Relaxed point defects in Sr3RhSn3 (C2/m)

Each is one defect in a periodic cell, named by the atoms that it adds and removes. Nearby atoms may have rearranged, and its site needn't be the most stable one. Unless it was free, the lattice is the bulk crystal's, which may come from another functional.

One Sr vacancy (Rh8Sn24Sr23), relaxed in r2SCAN:
55
Lattice="0 9.6242 0 11.8876 0 -0.0099 17.1938 19.2484 -14.8841" pbc="T T T"
Sn 24.201 19.248 -13.792
Sn 24.072 24.06 -13.759
Sn 18.169 21.628 -13.666
Sn 18.169 26.493 -13.666
Sr 15.72 19.248 -13.559
Sr 21.565 21.594 -13.648
Sr 27.536 24.06 -13.626
Sr 21.565 26.527 -13.648
Sr 24.883 16.778 -11.402
Sr 24.883 21.719 -11.402
Sr 18.883 24.06 -11.396
Sn 22.616 19.248 -11.315
Sn 22.402 24.06 -11.261
Sn 16.607 16.906 -11.142
Sn 16.607 21.59 -11.142
Sr 21.312 16.951 -9.27
Sr 21.312 21.545 -9.27
Sr 15.416 14.436 -9.101
Sr 15.311 19.248 -9.128
Rh 12.039 14.436 -9.003
Rh 12.097 19.248 -8.996
Rh 17.829 12.082 -8.685
Rh 17.829 16.791 -8.685
Sn 18.708 19.248 -8.411
Sn 18.962 14.436 -8.108
Sn 12.712 12.042 -8.042
Sn 12.712 16.831 -8.042
Sn 10.336 14.436 -6.894
Sn 10.465 9.624 -6.828
Sn 16.111 12.037 -6.735
Sn 16.111 16.835 -6.735
Rh 17.151 9.624 -6.212
Rh 17.181 14.436 -6.174
Rh 11.096 12.045 -5.872
Rh 11.096 16.827 -5.872
Sr 7.756 11.956 -5.822
Sr 7.756 16.917 -5.822
Sr 13.698 9.624 -5.693
Sr 13.628 14.436 -5.722
Sn 6.665 9.624 -3.709
Sn 6.696 14.436 -3.745
Sn 12.645 7.219 -3.598
Sn 12.645 12.029 -3.598
Sr 10.239 4.812 -3.528
Sr 4.304 7.204 -3.465
Sr 10.248 9.624 -3.48
Sr 4.304 12.044 -3.465
Sr 7.587 2.422 -1.266
Sr 7.587 7.203 -1.266
Sr 1.629 4.812 -1.158
Sn 5.058 4.812 -1.18
Sr 1.635 9.624 -1.176
Sn 5.089 9.624 -1.179
Sn 10.999 2.414 -1.106
Sn 10.999 7.21 -1.106

One interstitial N atom (NRh8Sn24Sr24), relaxed in r2SCAN with the lattice free:
57
Lattice="-0.0059 9.6466 -0.0133 11.8983 -0.0073 -0.0176 17.2075 19.3037 -14.9333" pbc="T T T"
Sn 24.054 19.305 -13.79
Sn 18.151 21.726 -13.779
Sr 21.56 21.724 -13.773
Sn 24.127 24.114 -13.842
Sr 27.515 24.118 -13.762
Sn 18.06 26.572 -13.833
Sr 27.497 19.326 -13.748
Sr 21.492 26.454 -13.602
N 21.082 15.734 -11.476
Sr 24.798 16.9 -11.458
Sr 18.856 19.272 -11.456
Sr 24.88 21.736 -11.486
Sr 18.929 24.248 -11.479
Sn 16.403 16.911 -11.326
Sn 22.428 19.41 -11.329
Sn 16.493 21.729 -11.312
Sn 22.524 23.94 -11.226
Sr 21.276 16.827 -9.322
Sr 15.376 14.499 -9.194
Sr 15.354 19.314 -9.203
Sr 21.275 11.978 -9.119
Rh 12.04 19.336 -9.105
Rh 17.979 12.043 -9.03
Rh 17.89 16.879 -9.018
Rh 12.054 14.528 -8.934
Sn 12.741 12.057 -8.118
Sn 18.656 14.454 -8.111
Sn 12.696 16.955 -8.112
Sn 18.635 19.28 -8.118
Sn 10.464 9.595 -6.867
Sn 16.35 12.067 -6.863
Sn 10.35 14.449 -6.841
Sn 16.324 16.898 -6.844
Rh 11.12 12.029 -5.95
Rh 17.05 9.657 -5.906
Rh 17.052 14.484 -5.931
Rh 11.111 16.838 -5.911
Sr 13.751 9.652 -5.766
Sr 7.76 12.049 -5.762
Sr 13.695 14.479 -5.803
Sr 7.775 16.883 -5.805
Sn 12.655 12.059 -3.678
Sn 6.701 4.83 -3.65
Sn 12.644 7.226 -3.65
Sn 6.704 9.642 -3.647
Sr 10.253 9.646 -3.553
Sr 10.241 4.809 -3.508
Sr 4.298 7.233 -3.5
Sr 4.298 12.058 -3.519
Sr 7.572 2.412 -1.241
Sn 11.011 2.407 -1.186
Sr 1.608 4.844 -1.225
Sn 5.04 4.819 -1.169
Sr 7.541 7.236 -1.227
Sn 10.946 7.249 -1.208
Sr 1.611 9.648 -1.231
Sn 5.035 9.636 -1.174

One Rh vacancy (Rh7Sn24Sr24), relaxed in r2SCAN:
55
Lattice="0 9.6242 0 11.8876 0 -0.0099 17.1938 19.2484 -14.8841" pbc="T T T"
Sn 24.004 19.248 -13.693
Sr 27.451 19.248 -13.696
Sn 18.086 21.671 -13.746
Sr 21.506 21.66 -13.653
Sn 24.031 24.06 -13.7
Sr 27.451 24.06 -13.695
Sn 18.086 26.45 -13.746
Sr 21.506 26.461 -13.653
Sr 18.827 19.248 -11.502
Sr 24.747 16.887 -11.378
Sr 24.747 21.61 -11.378
Sr 18.804 24.06 -11.379
Sn 16.426 16.848 -11.272
Sn 16.426 21.648 -11.272
Sn 22.365 24.06 -11.255
Sn 22.316 19.248 -11.219
Sr 15.203 14.436 -9.275
Sr 21.262 12.065 -9.14
Sr 21.262 16.808 -9.14
Sr 15.451 19.248 -9.083
Rh 17.877 11.976 -8.963
Rh 11.992 14.436 -8.999
Rh 17.877 16.897 -8.963
Rh 11.956 19.248 -8.93
Sn 18.809 19.248 -8.232
Sn 12.705 12.037 -8.052
Sn 18.457 14.436 -8.067
Sn 12.705 16.836 -8.052
Sn 16.186 12.223 -6.9
Sn 16.186 16.649 -6.9
Sn 10.237 9.624 -6.83
Sn 10.354 14.436 -6.813
Rh 11.05 12.017 -5.906
Rh 11.05 16.856 -5.906
Sr 13.554 9.624 -5.777
Rh 16.976 14.436 -5.756
Sr 7.659 12 -5.741
Sr 13.649 14.436 -5.731
Sr 7.659 16.872 -5.741
Sn 6.712 4.812 -3.57
Sn 12.619 7.226 -3.641
Sn 12.619 12.022 -3.641
Sr 10.217 4.812 -3.512
Sr 4.282 7.204 -3.483
Sr 10.19 9.624 -3.49
Sr 4.282 12.044 -3.483
Sn 6.736 9.624 -3.449
Sr 7.544 2.402 -1.169
Sn 10.962 2.409 -1.17
Sr 1.591 4.812 -1.231
Sr 7.544 7.223 -1.169
Sn 10.962 7.215 -1.17
Sr 1.581 9.624 -1.219
Sn 5.023 4.812 -1.138
Sn 4.999 9.624 -1.118

One interstitial H atom (HRh6Sn18Sr18), relaxed in r2SCAN with the lattice free:
43
Lattice="-5.958 -7.1972 -0.0126 5.958 -7.1971 0.0126 -5.274 0 14.883" pbc="T T T"
Sn 0.889 -12.016 1.15
Sn 0.889 -7.195 1.15
Sn 0.858 -2.408 1.132
Sr -1.642 -9.605 1.216
Sr 4.31 -7.191 1.2
Sr -1.648 -4.822 1.187
Sr 1.605 -9.605 3.483
Sr -4.33 -7.272 3.49
Sr 1.628 -4.742 3.502
Sn -0.885 -2.408 3.546
Sn -0.763 -12.022 3.616
Sn -0.763 -7.188 3.616
H -3.923 -9.605 4.525
Rh -5.144 -9.605 5.684
Sr -1.806 -9.605 5.746
Sr -7.823 -7.219 5.715
Sr -1.865 -4.795 5.728
Rh 0.745 -7.201 5.892
Rh -5.213 -4.813 5.879
Sn 1.458 -9.605 6.819
Sn -4.535 -7.213 6.822
Sn 1.423 -4.801 6.835
Sn -6.742 -9.605 7.93
Sn -0.86 -7.199 8.073
Sn -6.818 -4.814 8.06
Rh -0.144 -9.605 9.025
Rh -6.083 -7.191 9.028
Rh -0.125 -4.823 9.041
Sr -3.476 -9.605 9.128
Sr 2.468 -7.197 9.128
Sr -3.49 -4.816 9.116
Sn -4.525 -2.408 11.24
Sn -4.523 -12.005 11.269
Sr -6.92 -9.605 11.288
Sn -4.523 -7.205 11.269
Sr -0.986 -7.213 11.392
Sr -6.944 -4.801 11.379
Sr -9.632 -7.211 13.646
Sn -6.209 -11.995 13.714
Sr -3.68 -9.605 13.675
Sn -6.209 -7.216 13.714
Sr -3.674 -4.803 13.658
Sn -6.202 -2.408 13.702

One Sn vacancy (Rh8Sn23Sr24), relaxed in r2SCAN:
55
Lattice="0 9.6242 0 11.8876 0 -0.0099 17.1938 19.2484 -14.8841" pbc="T T T"
Sn 23.889 19.248 -13.725
Sr 27.408 19.248 -13.676
Sn 18.111 21.637 -13.75
Sn 24.069 24.06 -13.726
Sr 27.473 24.06 -13.704
Sn 18.111 26.484 -13.75
Sr 21.534 21.677 -13.589
Sr 21.534 26.443 -13.589
Sr 24.783 16.87 -11.416
Sr 18.83 19.248 -11.366
Sr 24.783 21.627 -11.416
Sr 18.833 24.06 -11.396
Sn 16.44 16.846 -11.277
Sn 16.44 21.651 -11.277
Sn 22.365 19.248 -11.185
Sn 22.402 24.06 -11.24
Sr 15.362 14.436 -9.163
Sr 15.362 19.248 -9.152
Sr 21.308 12.052 -9.116
Sr 21.308 16.82 -9.116
Rh 17.966 12.032 -9.025
Rh 12.031 14.436 -8.976
Rh 17.966 16.841 -9.025
Rh 12.035 19.248 -8.958
Sn 12.766 12.037 -8.069
Sn 18.683 14.436 -8.073
Sn 12.766 16.835 -8.069
Sn 18.653 19.248 -8.048
Sn 16.343 12.04 -6.859
Sn 16.343 16.833 -6.859
Sn 10.406 9.624 -6.823
Sn 10.409 14.436 -6.801
Rh 17.055 9.624 -5.897
Rh 11.14 12.023 -5.89
Rh 17.058 14.436 -5.891
Rh 11.14 16.85 -5.89
Sr 13.72 9.624 -5.754
Sr 13.713 14.436 -5.753
Sr 7.782 12.04 -5.738
Sr 7.782 16.833 -5.738
Sn 6.646 9.624 -3.663
Sn 6.719 4.812 -3.623
Sr 4.318 7.196 -3.556
Sn 12.658 7.222 -3.618
Sn 12.658 12.026 -3.618
Sr 4.318 12.052 -3.556
Sr 10.237 4.812 -3.476
Sr 10.212 9.624 -3.517
Sr 7.481 2.306 -1.193
Sn 10.954 2.395 -1.168
Sr 1.612 4.812 -1.211
Sn 10.954 7.229 -1.168
Sr 7.481 7.318 -1.193
Sr 1.561 9.624 -1.225
Sn 5.019 4.812 -1.143
